Relaxed structures: P63/mmc Mg(10-10) on P-62m NaO(0001)

4 cells of Mg(10-10) on 2 of NaO(0001), with [1-21-3] along [2-1-10]; the film is strained by +1.0% and −2.8% in the plane and +0.9% along its normal. The learned potential PET-MAD placed the film on the substrate, for up to three pairs of terminations. DFT then relaxed up to 6 Å on each side of the interface, with the rest of the substrate held and the rest of the film rigid, and the same atoms of each slab alone.

The interface (Mg40Na60O60), relaxed in r2SCAN+rVV10:
160
Lattice="-3.0528 5.2875 0 -9.1583 -5.2875 0 0 0 50.4" pbc="T T F"
O -3.044 1.196 6.958
Na -4.693 2.558 7.03
Na -4.349 -0.471 7.766
Na -1.245 0.323 7.816
O -6.578 2.723 8.165
O -3.129 1.489 8.469
O -5.566 3.768 8.635
O -11.644 0.153 9.174
O -6.265 -0.589 9.258
Na -2.325 3.287 9.734
Na -5.131 1.828 9.77
Na -7.954 -3.22 10.011
Na -4.768 -2.018 10.02
Na -8.266 0.035 9.964
Na -2.371 0.016 10.18
O -0.053 0.082 10.578
O -6.048 -0.063 10.683
O -9.149 -1.73 11.267
O -9.114 1.743 11.304
O -3.089 1.781 11.415
O -6.093 3.515 11.497
Na -10.424 -0.017 12.046
Na -10.074 -3.655 12.104
Na -6.98 -1.586 12.122
Na -4.289 0 12.202
Na -6.983 1.558 12.18
Na -3.971 3.702 12.161
O -9.137 -1.74 12.807
O -9.156 1.736 12.839
O -3.047 1.772 12.945
O -3.07 -1.772 13.024
O -6.106 0 13.591
O 0 0 13.591
Na -8.041 -3.353 14.354
Na -4.989 -1.935 14.354
Na -8.339 0 14.354
Na -2.234 0 14.354
Na -4.989 1.934 14.354
Na -1.936 3.353 14.354
O -6.106 0 15.116
O 0 0 15.116
O -6.105 -3.525 15.782
O -9.158 -1.762 15.782
O -3.053 -1.763 15.782
O -3.053 1.762 15.782
Na -7.022 -1.587 16.554
Na -10.379 0 16.554
Na -4.273 0 16.554
Na -7.022 1.587 16.554
Na -0.916 1.587 16.554
Na -3.969 3.701 16.554
O -6.105 -3.525 17.326
O -9.158 -1.762 17.326
O -3.053 -1.763 17.326
O -3.053 1.762 17.326
O -6.106 0 17.991
O 0 0 17.991
Na -8.041 -3.353 18.754
Na -4.989 -1.935 18.754
Na -8.339 0 18.754
Na -2.234 0 18.754
Na -4.989 1.934 18.754
Na -1.936 3.353 18.754
O -6.106 0 19.516
O 0 0 19.516
O -6.105 -3.525 20.182
O -9.158 -1.762 20.182
O -3.053 -1.763 20.182
O -3.053 1.762 20.182
Na -7.022 -1.587 20.954
Na -10.379 0 20.954
Na -4.273 0 20.954
Na -7.022 1.587 20.954
Na -0.916 1.587 20.954
Na -3.969 3.701 20.954
O -6.105 -3.525 21.726
O -9.158 -1.762 21.726
O -3.053 -1.763 21.726
O -3.053 1.762 21.726
O -6.106 0 22.391
O 0 0 22.391
Na -8.041 -3.353 23.154
Na -4.989 -1.935 23.154
Na -8.339 0 23.154
Na -2.234 0 23.154
Na -4.989 1.934 23.154
Na -1.936 3.353 23.154
O -6.106 0 23.916
O 0 0 23.916
O -9.168 -1.74 24.551
O -3.06 1.742 24.638
O -6.098 -3.49 24.69
O -6.071 3.492 24.682
Na -10.068 -3.679 25.313
Na -7.044 -1.587 25.384
Na -4.251 -0.054 25.354
Na -10.362 0.053 25.37
Na -7.044 1.573 25.376
Na -3.92 3.715 25.367
O -9.176 -1.722 26.084
O -6.098 -3.485 26.24
O -3.007 1.746 26.186
O -6.065 3.509 26.232
O -9.144 -5.239 26.656
O -6.108 -0.027 26.711
Na -4.93 1.826 27.342
Na -10.951 -1.786 27.592
Na -2.132 0.024 27.643
Na -8.4 -3.227 27.672
Na -4.921 -1.92 27.678
Na -8.338 0.024 27.663
O -6.027 0.017 28.217
O -0.009 0.015 28.155
O -9.197 -1.456 29.188
Na -6.879 -1.547 29.704
O -4.906 -2.83 29.948
Na -5.918 1.395 29.903
Na -11.257 -0.376 29.975
Mg -9.341 -1.998 31.032
Mg -4.077 -1.562 31.237
Mg -8.877 1.337 31.259
Mg -2.421 0.982 31.385
O -7.611 -2.91 31.488
O -9.754 -0.264 32.029
Mg -4.081 3.575 32.4
Mg -8.364 -4.422 32.581
Mg -5.407 0.888 32.742
Mg -6.819 -1.679 32.815
Mg -9.266 -0.385 34.032
Mg -1.663 2.239 34.207
Mg -3.141 -0.419 34.294
Mg -7.669 2.237 34.335
Mg -4.65 2.267 35.343
Mg -3.138 4.897 35.284
Mg -7.773 -3.031 35.383
Mg -6.246 -0.385 35.425
Mg -10.033 -1.71 37.169
Mg -3.927 -1.71 37.169
Mg -8.507 0.933 37.169
Mg -2.401 0.933 37.169
Mg -8.507 -4.354 38.115
Mg -6.98 -1.711 38.115
Mg -5.454 0.933 38.115
Mg -3.927 3.577 38.115
Mg -9.269 -0.386 39.944
Mg -3.163 -0.386 39.944
Mg -7.743 2.258 39.944
Mg -1.637 2.258 39.944
Mg -7.741 -3.03 40.845
Mg -6.215 -0.386 40.845
Mg -4.688 2.257 40.845
Mg -3.162 4.901 40.845
Mg -10.028 -1.707 42.751
Mg -3.923 -1.707 42.751
Mg -8.502 0.937 42.751
Mg -2.397 0.937 42.751
Mg -8.502 -4.352 43.556
Mg -6.976 -1.708 43.556
Mg -5.449 0.936 43.556
Mg -3.923 3.58 43.556

The strained slab of P63/mmc Mg(10-10) alone (Mg40), relaxed in r2SCAN+rVV10:
40
Lattice="-3.0528 5.2875 0 -9.1583 -5.2875 0 0 0 25.6" pbc="T T F"
Mg -9.995 -1.687 6.807
Mg -3.889 -1.687 6.807
Mg -8.468 0.957 6.807
Mg -2.363 0.957 6.807
Mg -8.469 -4.331 7.622
Mg -6.942 -1.687 7.622
Mg -5.416 0.957 7.622
Mg -3.89 3.601 7.622
Mg -9.234 -0.364 9.55
Mg -3.128 -0.364 9.55
Mg -7.707 2.28 9.55
Mg -1.602 2.28 9.55
Mg -7.707 -3.007 10.468
Mg -6.181 -0.363 10.468
Mg -4.655 2.281 10.468
Mg -3.128 4.924 10.468
Mg -9.998 -1.686 12.327
Mg -3.893 -1.686 12.327
Mg -8.472 0.958 12.327
Mg -2.366 0.958 12.327
Mg -8.472 -4.33 13.273
Mg -6.946 -1.686 13.273
Mg -5.419 0.958 13.273
Mg -3.893 3.601 13.273
Mg -9.234 -0.362 15.101
Mg -3.129 -0.362 15.101
Mg -7.708 2.282 15.101
Mg -1.603 2.282 15.101
Mg -7.706 -3.006 16.003
Mg -6.18 -0.362 16.003
Mg -4.654 2.282 16.003
Mg -3.127 4.926 16.003
Mg -9.994 -1.683 17.908
Mg -3.888 -1.683 17.908
Mg -8.467 0.961 17.908
Mg -2.362 0.961 17.908
Mg -8.468 -4.327 18.713
Mg -6.941 -1.683 18.713
Mg -5.415 0.96 18.713
Mg -3.889 3.604 18.713
